Relaxed structures from a DFT study of an O vacancy near the interface of amorphous SiO2 on amorphous InGaZnO4

They can include metastable forms and reference structures, such as a clean host or a free molecule. Learned potentials proposed many of the starting structures, and made any amorphous part.

A reaction's end (Ga20H2In20O149Si35Zn20, charge +2), relaxed in r2SCAN:
246
Lattice="11 0 0 0 11 0 0 0 26.3236" pbc="T T T"
O 6.899 4.558 0.025
Si 9.342 10.094 0.086
O 4.749 10.306 0.08
O 7.649 9.993 0.187
O 9.822 0.56 0.406
O 6.749 1.911 0.448
Zn 8.88 2.143 0.483
Zn 0.471 5.83 0.514
O 1.58 7.5 0.505
O 4.663 3.758 0.596
Ga 6.289 0.165 0.719
O 2.146 2.51 0.71
O 2.094 10.415 0.805
In 5.426 5.825 0.929
O 9.572 6.053 0.978
O 6.658 7.503 1.142
O 10.033 9.067 1.165
Zn 3.027 3.896 1.92
In 8.649 7.611 1.863
Ga 0.947 8.776 1.853
O 9.123 3.258 2.058
O 1.114 4.774 2.132
In 1.891 1.018 2.171
O 6.047 10.833 2.496
O 4.311 5.45 2.678
Zn 4.603 9.426 2.671
Ga 10.749 3.645 2.769
O 2.732 8.498 2.836
O 10.997 7.527 3.064
O 0.731 10.288 3.132
Zn 7.902 2.457 3.238
O 0.495 2.075 3.347
O 6.068 2.894 3.256
O 3.498 10.975 3.333
O 3.18 2.589 3.418
O 8.18 8.605 3.64
Zn 3.693 7.039 3.742
Ga 5.545 4.565 3.793
O 7.002 5.698 3.836
Zn 0.872 5.96 3.796
Zn 7.411 10.335 3.84
In 5.028 1.251 3.991
Ga 2.238 9.876 4.148
O 8.548 0.905 4.186
O 5.149 8.292 4.272
O 10.405 4.57 4.406
In 10.626 0.66 4.639
In 9.982 8.233 4.744
Zn 6.849 7.473 4.837
O 2.42 6.197 4.935
Ga 2.537 2.246 5.119
In 8.464 5.007 5.171
O 6.201 10.973 5.291
O 1.718 0.61 5.392
O 4.764 4.663 5.466
O 2.629 9.07 5.725
O 7.329 3.314 5.768
O 8.591 6.998 5.798
O 10.541 9.898 5.756
O 4.228 1.926 5.888
Zn 5.051 9.376 5.966
O 0.189 7.08 6.103
Zn 10.867 3.662 6.2
In 7.847 1.288 6.308
O 10.051 1.904 6.311
O 1.842 3.584 6.259
Ga 3.127 5.023 6.279
Ga 1.896 7.569 6.494
Ga 5.643 3.631 6.76
O 6.211 8.014 6.975
O 9.505 4.854 7.148
In 1.938 10.539 7.243
O 2.948 6.412 7.468
Ga 9.996 6.709 7.469
O 8.15 10.6 7.498
Ga 4.457 1.05 7.613
O 6.064 1.952 7.649
Zn 10.006 9.894 7.617
O 4.249 10.217 7.554
O 6.543 4.995 7.773
O 3.92 3.939 7.878
Ga 7.504 8.923 7.896
O 2.699 1.295 8.189
Ga 8.129 4.136 8.232
O 1.553 8.681 8.215
Zn 10.286 1.701 8.329
O 9.191 8.179 8.275
Ga 2.289 3.053 8.392
Zn 5.688 6.708 8.413
O 0.268 0.048 8.489
O 8.414 2.327 8.486
O 0.475 3.296 8.759
O 0.274 6.24 8.845
Ga 6.731 1.705 9.43
In 2.245 7.016 9.408
O 4.317 7.674 9.519
O 6.817 9.15 9.619
O 4.983 0.8 9.702
Zn 4.628 4.17 9.746
Ga 10.732 4.724 9.685
In 4.728 9.677 9.65
O 8.87 4.888 9.813
Zn 0.89 9.66 9.977
O 6.421 3.467 10.091
O 3.006 3.06 10.221
O 6.274 6.264 10.471
H 9.356 7.411 10.532
O 3.403 5.602 10.631
O 2.826 10.139 10.723
O 7.553 0.782 10.794
Ga 7.358 4.914 10.903
In 8.252 9.859 10.909
O 10.271 10.335 10.887
In 3.169 1.152 10.957
H 9.112 7.401 11.246
O 1.393 8.008 11.175
Ga 4.729 6.76 11.332
O 0.468 4.955 11.382
O 9.716 2.44 11.505
Zn 2.307 4.243 11.555
Ga 10.622 0.869 11.882
O 1.302 1.588 12.01
O 4.754 8.483 12.087
In 7.754 2.318 12.158
O 5.683 2.365 12.44
Zn 10.429 3.839 12.635
O 7.603 4.406 12.628
In 0.451 6.788 12.57
In 2.753 9.052 12.705
O 7.633 9.294 12.838
O 3.593 0.916 13.076
O 4.63 5.64 13.095
O 9.871 0 13.438
O 2.469 4.156 13.485
O 2.322 6.867 13.497
Si 5.075 1.368 13.599
O 10.362 8.329 13.565
Ga 5.761 9.084 13.562
O 6.003 0.012 13.673
O 10.132 5.538 13.652
O 1.327 10.104 13.769
Si 3.206 5.571 13.949
Zn 8.529 7.938 13.912
In 1.93 2.016 14.017
In 5.892 4.07 13.964
Zn 7.916 0.004 14.134
O 10.851 2.672 14.14
Si 10.798 9.819 14.113
O 8.21 1.961 14.229
O 4.087 9.175 14.533
O 6.65 7.724 14.558
O 5.018 2.37 14.843
Si 9.528 2.486 15.064
Si 9.767 5.409 15.241
O 6.412 5.171 15.543
O 3.513 5.568 15.529
O 8.656 6.596 15.521
O 9.133 3.971 15.595
Si 6.985 6.616 15.729
O 10.283 9.865 15.674
O 2.104 1.968 15.99
O 0.091 5.664 16.102
Si 4.078 9.636 16.107
O 9.87 1.448 16.246
O 5.409 10.547 16.272
O 7.919 10.761 16.392
O 2.766 10.467 16.514
Si 9.548 10.921 16.67
O 4.442 3.69 17.107
Si 3.607 5.047 17.073
O 4.276 8.402 17.112
Si 2.485 0.95 17.158
O 6.652 7.237 17.164
Si 6.526 0.14 17.253
O 6.339 1.732 17.427
O 2.091 4.861 17.618
Si 0.599 5.477 17.63
O 3.806 1.362 18.02
Si 4.986 2.47 17.989
O 4.407 6.063 18.049
Si 5.249 7.43 17.961
O 1.272 0.854 18.219
O 9.934 10.678 18.196
O 0.61 6.971 18.256
O 10.573 4.526 18.446
O 6.534 10.437 18.701
Si 10.921 0.67 19.056
O 10.081 2.041 19.235
O 5.738 8.033 19.385
O 5.376 3.027 19.462
O 2.625 8.107 19.581
Si 10.336 3.554 19.727
Si 1.185 7.369 19.706
Si 5.894 9.575 19.918
O 4.366 9.963 20.308
O 3.131 3.965 20.42
O 0.251 0.022 20.481
O 1.378 6.009 20.544
O 0.19 8.383 20.477
O 0.658 3.505 20.641
Si 4.709 3.821 20.69
O 9.102 4.087 20.651
O 5.261 5.34 20.862
Si 3.347 8.829 20.851
Si 1.787 4.548 21.076
Si 0.619 9.705 21.33
O 6.751 9.78 21.257
O 4.05 7.657 21.738
O 2.196 9.591 21.687
O 4.952 3.008 22.064
Si 5.016 6.399 22.062
Si 8.823 3.965 22.243
O 6.477 6.965 22.409
O 7.542 3.033 22.521
O 1.935 4.688 22.675
O 10.851 9.778 22.727
O 8.895 8.038 22.831
Si 6.776 10.372 22.785
O 6.088 0.832 22.884
O 10.178 3.436 22.95
Si 6.12 2.43 23.012
O 8.544 5.41 22.98
O 8.357 10.61 23.101
Si 7.854 6.874 23.202
O 4.381 5.562 23.327
Si 9.445 9.461 23.404
O 6.101 9.374 23.84
Si 2.932 5.049 23.882
O 5.807 2.881 24.544
Si 10.578 3.455 24.521
O 2.367 6.335 24.716
O 0.739 2.364 24.792
O 2.985 3.693 24.79
O 7.58 6.908 24.816
O 9.696 9.398 24.992
O 2.985 0.917 25.127
O 10.902 4.94 25.139
O 2.855 9.084 25.058
O 9.126 3.187 25.247
Si 2.243 2.368 25.41
In 8.716 5.273 25.623
In 6.205 8.452 25.622
Si 2.775 7.571 25.685
Si 3.154 10.469 25.887
Si 5.968 3.223 26.112
O 4.328 7.278 26.168

A reaction's end (Ga20H2In20O149Si35Zn20, charge +2), relaxed in HSE06:
246
Lattice="11 0 0 0 11 0 0 0 26.3236" pbc="T T T"
O 6.872 4.561 0.026
Si 9.31 10.095 0.079
O 4.714 10.322 0.092
O 7.618 9.98 0.184
O 9.762 0.562 0.402
O 6.712 1.911 0.432
Zn 8.848 2.162 0.534
O 1.567 7.5 0.521
O 4.639 3.775 0.579
Zn 0.44 5.831 0.553
Ga 6.264 0.168 0.709
O 2.143 2.51 0.725
O 2.074 10.43 0.822
In 5.394 5.821 0.907
O 9.539 6.064 1.004
O 6.657 7.474 1.116
O 10.006 9.072 1.161
Zn 3.016 3.888 1.945
In 8.627 7.63 1.863
Ga 0.936 8.782 1.866
O 9.101 3.226 2.139
In 1.885 1.027 2.186
O 1.075 4.766 2.18
O 6.045 10.836 2.488
O 4.331 5.454 2.683
Zn 4.595 9.444 2.664
Ga 10.717 3.641 2.842
O 2.722 8.507 2.833
O 0.001 7.542 3.091
O 0.733 10.297 3.144
O 6.03 2.889 3.227
O 3.492 10.988 3.345
O 0.496 2.069 3.37
Zn 7.88 2.492 3.377
O 3.166 2.584 3.445
Zn 3.681 7.041 3.732
O 8.178 8.587 3.656
Ga 5.559 4.56 3.795
Zn 0.842 5.954 3.836
Zn 7.418 10.344 3.824
O 7.021 5.667 3.932
In 5.02 1.26 3.998
Ga 2.242 9.871 4.14
O 8.562 0.886 4.233
O 5.14 8.292 4.242
O 10.367 4.572 4.478
In 10.641 0.649 4.648
Zn 6.852 7.462 4.809
In 9.981 8.205 4.768
O 2.422 6.198 4.955
Ga 2.527 2.247 5.145
In 8.431 4.982 5.334
O 6.193 10.983 5.268
O 1.724 0.609 5.429
O 4.774 4.637 5.468
O 7.307 3.235 5.666
O 2.608 9.077 5.718
O 10.465 9.896 5.749
O 8.626 6.986 5.848
O 4.222 1.926 5.916
Zn 5.077 9.416 5.917
O 0.219 7.077 6.138
In 7.908 1.268 6.333
O 10.101 1.899 6.308
O 1.854 3.604 6.262
Zn 10.859 3.689 6.264
Ga 3.144 4.999 6.268
Ga 1.939 7.559 6.494
Ga 5.662 3.567 6.729
O 6.207 8.017 6.9
O 9.439 4.818 7.303
In 1.978 10.537 7.256
O 3.165 6.468 7.42
Ga 9.994 6.675 7.479
O 4.241 10.2 7.537
Ga 4.485 1.023 7.622
O 6.104 1.895 7.614
Zn 9.971 9.894 7.617
O 8.085 10.564 7.565
O 6.494 4.941 7.783
O 3.97 3.967 7.915
Ga 7.501 8.83 7.916
Zn 5.287 6.655 8.004
O 1.624 8.656 8.211
O 2.749 1.296 8.283
Zn 10.384 1.716 8.308
O 9.204 8.152 8.294
O 8.491 2.262 8.441
O 0.299 0.008 8.46
Ga 2.417 3.083 8.499
Ga 7.982 4.071 8.564
O 0.588 3.285 8.829
O 0.369 6.205 8.785
Ga 6.832 1.518 9.35
In 2.263 7.027 9.41
O 4.377 7.642 9.499
O 6.839 9.048 9.649
In 4.753 9.632 9.632
O 5.06 0.709 9.672
Ga 10.786 4.736 9.665
Zn 4.959 4.198 9.788
O 8.935 4.954 9.94
O 6.708 3.289 10.007
Zn 0.902 9.642 9.971
O 3.235 3.088 10.281
O 6.106 5.846 10.581
O 3.321 5.692 10.653
O 2.862 10.116 10.717
O 7.609 0.754 10.841
O 10.273 10.333 10.843
In 3.168 1.132 10.874
In 8.277 9.829 10.874
Ga 7.813 5.846 11.127
O 1.383 8.017 11.185
Ga 4.704 6.748 11.31
O 0.533 4.976 11.365
O 9.77 2.486 11.457
Zn 2.418 4.263 11.555
H 8.554 7.13 11.682
Ga 10.607 0.874 11.829
In 7.753 2.6 11.836
O 1.303 1.582 11.972
O 4.757 8.443 12.1
O 5.792 2.54 12.525
Zn 10.732 3.726 12.602
O 7.667 4.671 12.649
In 0.431 6.78 12.553
In 2.748 9.015 12.698
O 7.615 9.373 12.812
O 3.648 1.024 12.957
O 4.556 5.612 13.14
H 8.449 4.875 13.193
O 9.919 0.009 13.388
O 2.4 4.157 13.498
O 2.261 6.867 13.54
O 10.375 8.333 13.537
O 5.987 0.066 13.631
Si 5.108 1.432 13.552
O 10.109 5.472 13.636
Ga 5.77 9.124 13.553
Zn 7.934 0.153 13.839
Zn 8.525 7.955 13.791
O 1.347 10.094 13.764
In 1.977 1.958 13.995
O 8.267 2.076 14.014
Si 3.136 5.566 13.978
In 5.755 4.089 14.061
Si 10.811 9.822 14.094
O 10.917 2.646 14.154
O 6.685 7.728 14.51
O 4.103 9.212 14.513
O 4.927 2.358 14.839
Si 9.527 2.486 14.979
Si 9.792 5.399 15.25
O 6.485 5.192 15.513
O 3.483 5.544 15.547
O 8.696 6.603 15.492
O 9.144 3.962 15.557
O 10.259 9.874 15.632
Si 7.033 6.648 15.7
O 2.108 1.916 15.96
O 0.112 5.638 16.107
Si 4.087 9.642 16.098
O 9.792 1.438 16.164
O 5.401 10.56 16.28
O 7.894 10.749 16.443
O 2.768 10.442 16.529
Si 9.509 10.918 16.632
O 4.442 3.7 17.11
Si 3.6 5.052 17.096
O 6.672 7.25 17.132
O 4.29 8.382 17.065
Si 2.487 0.931 17.152
Si 6.518 0.15 17.265
O 6.324 1.745 17.426
O 2.093 4.874 17.657
Si 0.592 5.464 17.65
Si 5.269 7.437 17.933
O 3.797 1.367 18.011
Si 4.973 2.471 17.994
O 4.431 6.071 18.035
O 9.958 10.682 18.143
O 1.282 0.861 18.215
O 0.568 6.958 18.265
O 10.571 4.504 18.453
O 6.486 10.477 18.727
Si 10.924 0.655 19.03
O 10.087 2.023 19.223
O 5.743 8.05 19.352
O 5.343 3.028 19.466
O 2.581 8.087 19.583
Si 10.33 3.527 19.731
Si 1.143 7.353 19.715
Si 5.86 9.582 19.917
O 4.325 9.938 20.298
O 3.112 3.972 20.455
O 1.337 5.991 20.543
O 0.152 8.362 20.489
O 0.242 10.992 20.451
O 0.643 3.489 20.656
Si 4.69 3.816 20.703
O 9.091 4.043 20.651
Si 3.312 8.807 20.845
O 5.253 5.328 20.873
Si 1.758 4.543 21.093
Si 0.591 9.69 21.324
O 6.699 9.78 21.266
O 4.029 7.639 21.72
O 2.164 9.563 21.688
O 4.944 2.993 22.063
Si 4.992 6.389 22.065
Si 8.806 3.95 22.242
O 6.444 6.96 22.431
O 7.529 3.02 22.53
O 1.892 4.706 22.689
O 10.819 9.784 22.715
O 8.87 8.036 22.827
Si 6.747 10.368 22.791
O 6.069 0.828 22.904
O 8.524 5.41 22.93
Si 6.107 2.424 23.018
O 10.148 3.434 22.979
O 8.329 10.601 23.087
Si 7.841 6.861 23.187
O 4.34 5.557 23.32
Si 9.418 9.46 23.397
Si 2.897 5.053 23.89
O 6.085 9.376 23.857
O 5.786 2.893 24.54
Si 10.546 3.47 24.549
O 2.353 6.339 24.733
O 0.705 2.382 24.829
O 2.948 3.696 24.791
O 7.582 6.888 24.802
O 9.666 9.406 24.985
O 2.943 0.92 25.134
O 2.822 9.091 25.079
O 10.866 4.957 25.159
O 9.106 3.209 25.292
Si 2.215 2.374 25.424
In 6.211 8.434 25.613
In 8.694 5.283 25.656
Si 2.755 7.578 25.697
Si 3.126 10.478 25.9
Si 5.945 3.227 26.107
O 4.312 7.289 26.169

A reaction's end (Ga20H2In20O149Si35Zn20, charge +2), relaxed in HSE06:
246
Lattice="11 0 0 0 11 0 0 0 26.3236" pbc="T T T"
O 6.888 4.564 0.021
O 4.75 10.332 0.03
Si 9.333 10.083 0.052
O 7.642 9.986 0.182
O 9.814 0.55 0.329
Zn 8.89 2.137 0.426
O 6.743 1.913 0.452
Zn 0.457 5.851 0.505
O 1.587 7.514 0.507
O 4.665 3.762 0.589
Ga 6.277 0.162 0.7
O 2.146 2.499 0.699
O 2.124 10.428 0.804
In 5.412 5.823 0.917
O 9.556 6.075 0.971
O 6.666 7.481 1.094
O 10.03 9.078 1.144
In 8.638 7.643 1.819
Zn 3.02 3.884 1.914
Ga 0.956 8.782 1.858
O 9.138 3.235 2.016
O 1.098 4.77 2.119
In 1.901 1.016 2.167
O 6.03 10.831 2.477
O 4.319 5.451 2.675
Zn 4.589 9.436 2.701
Ga 10.745 3.633 2.753
O 2.733 8.507 2.849
O 0.009 7.539 3.062
O 0.74 10.297 3.109
Zn 7.893 2.451 3.172
O 0.485 2.061 3.323
O 6.064 2.882 3.298
O 3.164 2.579 3.413
O 3.49 10.981 3.357
O 8.176 8.612 3.596
Zn 3.682 7.038 3.75
Ga 5.527 4.554 3.803
O 6.991 5.666 3.835
Zn 0.864 5.953 3.779
Zn 7.418 10.353 3.813
In 5.021 1.244 4
O 8.539 0.929 4.171
Ga 2.219 9.884 4.156
O 5.146 8.288 4.285
O 10.385 4.559 4.385
In 10.611 0.671 4.622
In 9.962 8.218 4.72
Zn 6.854 7.465 4.777
O 2.407 6.193 4.938
Ga 2.527 2.228 5.116
In 8.463 5.012 5.159
O 6.211 10.98 5.277
O 1.688 0.603 5.392
O 4.748 4.644 5.477
O 8.573 6.998 5.748
O 2.59 9.074 5.731
O 10.481 9.902 5.692
O 7.343 3.346 5.826
O 4.206 1.895 5.874
Zn 5.091 9.381 5.981
O 0.172 7.105 6.105
O 1.832 3.577 6.233
Zn 10.861 3.663 6.183
In 7.84 1.304 6.293
O 10.036 1.908 6.296
Ga 3.107 5.012 6.282
Ga 1.884 7.566 6.494
Ga 5.645 3.657 6.786
O 6.223 8.039 7.012
O 9.506 4.878 7.134
In 1.94 10.538 7.246
O 2.911 6.399 7.47
Ga 10.01 6.716 7.48
O 4.247 10.226 7.549
O 8.147 10.622 7.479
Ga 4.446 1.058 7.602
O 6.043 1.966 7.648
Zn 9.999 9.904 7.561
O 6.532 5 7.808
O 3.891 3.929 7.879
Ga 7.512 8.956 7.913
O 2.691 1.291 8.17
Ga 8.135 4.136 8.197
O 9.191 8.19 8.244
O 1.563 8.686 8.228
Zn 10.276 1.7 8.315
Ga 2.278 3.037 8.411
Zn 5.72 6.738 8.442
O 0.257 0.038 8.462
O 8.399 2.334 8.48
O 0.469 3.303 8.755
O 0.271 6.246 8.856
Ga 6.717 1.721 9.431
In 2.251 7.024 9.408
O 4.315 7.69 9.535
O 6.822 9.192 9.629
In 4.72 9.69 9.631
O 4.974 0.8 9.705
Zn 4.605 4.156 9.743
Ga 10.727 4.728 9.687
O 8.866 4.872 9.795
Zn 0.88 9.657 9.98
O 6.393 3.469 10.098
O 2.989 3.037 10.234
O 6.286 6.283 10.483
H 9.357 7.434 10.515
O 3.411 5.604 10.622
O 2.841 10.142 10.744
O 7.558 0.81 10.789
Ga 7.35 4.908 10.877
In 8.24 9.893 10.934
O 10.26 10.347 10.886
In 3.186 1.145 10.996
H 9.093 7.404 11.22
O 1.401 7.995 11.185
Ga 4.733 6.761 11.332
O 0.466 4.958 11.382
O 9.737 2.425 11.534
Zn 2.311 4.256 11.551
Ga 10.637 0.856 11.908
O 1.319 1.554 12.048
O 4.747 8.459 12.123
In 7.778 2.326 12.162
O 5.718 2.362 12.452
Zn 10.453 3.83 12.649
O 7.604 4.405 12.601
In 0.46 6.782 12.581
In 2.757 9.027 12.708
O 7.63 9.3 12.845
O 3.617 0.96 13.098
O 4.629 5.619 13.094
O 2.476 4.148 13.483
O 2.327 6.845 13.498
O 9.891 10.979 13.451
Si 5.106 1.382 13.615
O 10.361 8.313 13.565
Ga 5.763 9.085 13.578
O 6.01 0.015 13.692
O 10.152 5.528 13.665
O 1.337 10.048 13.785
Zn 8.528 7.936 13.914
In 1.95 2.032 14.034
In 5.915 4.082 13.951
Si 3.214 5.556 13.953
Si 10.807 9.793 14.125
Zn 7.922 0.007 14.16
O 8.246 1.956 14.221
O 10.876 2.669 14.159
O 4.098 9.184 14.547
O 6.667 7.739 14.586
O 5.069 2.393 14.847
Si 9.551 2.477 15.071
Si 9.779 5.399 15.248
O 6.424 5.18 15.526
O 3.517 5.55 15.529
O 8.668 6.583 15.52
O 9.152 3.959 15.601
Si 7.003 6.614 15.737
O 10.274 9.845 15.679
O 2.124 1.93 15.996
O 0.094 5.663 16.113
Si 4.096 9.631 16.119
O 9.883 1.431 16.246
O 5.418 10.553 16.29
O 7.925 10.769 16.409
O 2.784 10.444 16.547
Si 9.556 10.909 16.676
O 4.438 3.684 17.123
Si 3.613 5.045 17.075
O 4.314 8.39 17.106
Si 2.498 0.929 17.174
O 6.68 7.21 17.182
Si 6.532 0.144 17.27
O 6.34 1.731 17.453
O 2.098 4.875 17.621
Si 0.602 5.477 17.638
O 3.811 1.356 18.035
Si 4.983 2.467 18.005
O 4.42 6.061 18.042
Si 5.273 7.418 17.963
O 1.286 0.832 18.231
O 9.948 10.665 18.198
O 0.599 6.966 18.268
O 10.584 4.514 18.445
O 6.544 10.432 18.71
Si 10.932 0.655 19.059
O 10.102 2.029 19.227
O 5.751 8.029 19.384
O 5.364 3.024 19.476
O 2.614 8.108 19.579
Si 10.339 3.541 19.718
Si 1.182 7.364 19.712
Si 5.897 9.568 19.917
O 4.368 9.95 20.299
O 0.248 0.009 20.487
O 3.121 3.947 20.455
O 1.387 6.004 20.543
O 0.191 8.373 20.489
O 0.649 3.509 20.646
O 9.09 4.055 20.625
Si 4.7 3.812 20.706
Si 3.344 8.826 20.843
O 5.246 5.332 20.865
Si 1.776 4.546 21.087
Si 0.622 9.696 21.335
O 6.747 9.782 21.255
O 4.041 7.653 21.727
O 2.2 9.592 21.683
O 4.96 3.002 22.074
Si 5 6.396 22.057
Si 8.817 3.959 22.217
O 6.456 6.961 22.41
O 7.547 3.024 22.519
O 1.909 4.702 22.685
O 10.857 9.761 22.732
O 8.881 8.034 22.792
Si 6.786 10.372 22.778
O 6.1 0.829 22.887
O 10.174 3.45 22.931
O 8.535 5.413 22.913
Si 6.13 2.424 23.014
O 8.369 10.606 23.078
Si 7.851 6.865 23.167
O 4.356 5.566 23.317
Si 9.439 9.445 23.382
O 6.124 9.374 23.836
Si 2.914 5.056 23.883
O 5.819 2.872 24.546
Si 10.567 3.489 24.5
O 2.364 6.34 24.727
O 0.72 2.398 24.793
O 2.972 3.7 24.787
O 7.593 6.892 24.781
O 9.662 9.357 24.971
O 2.953 0.921 25.1
O 10.877 4.97 25.122
O 2.849 9.09 25.053
O 9.115 3.223 25.221
Si 2.226 2.373 25.4
In 8.703 5.285 25.63
In 6.215 8.437 25.595
Si 2.775 7.583 25.683
Si 3.154 10.482 25.867
Si 5.969 3.224 26.11
O 4.328 7.284 26.159
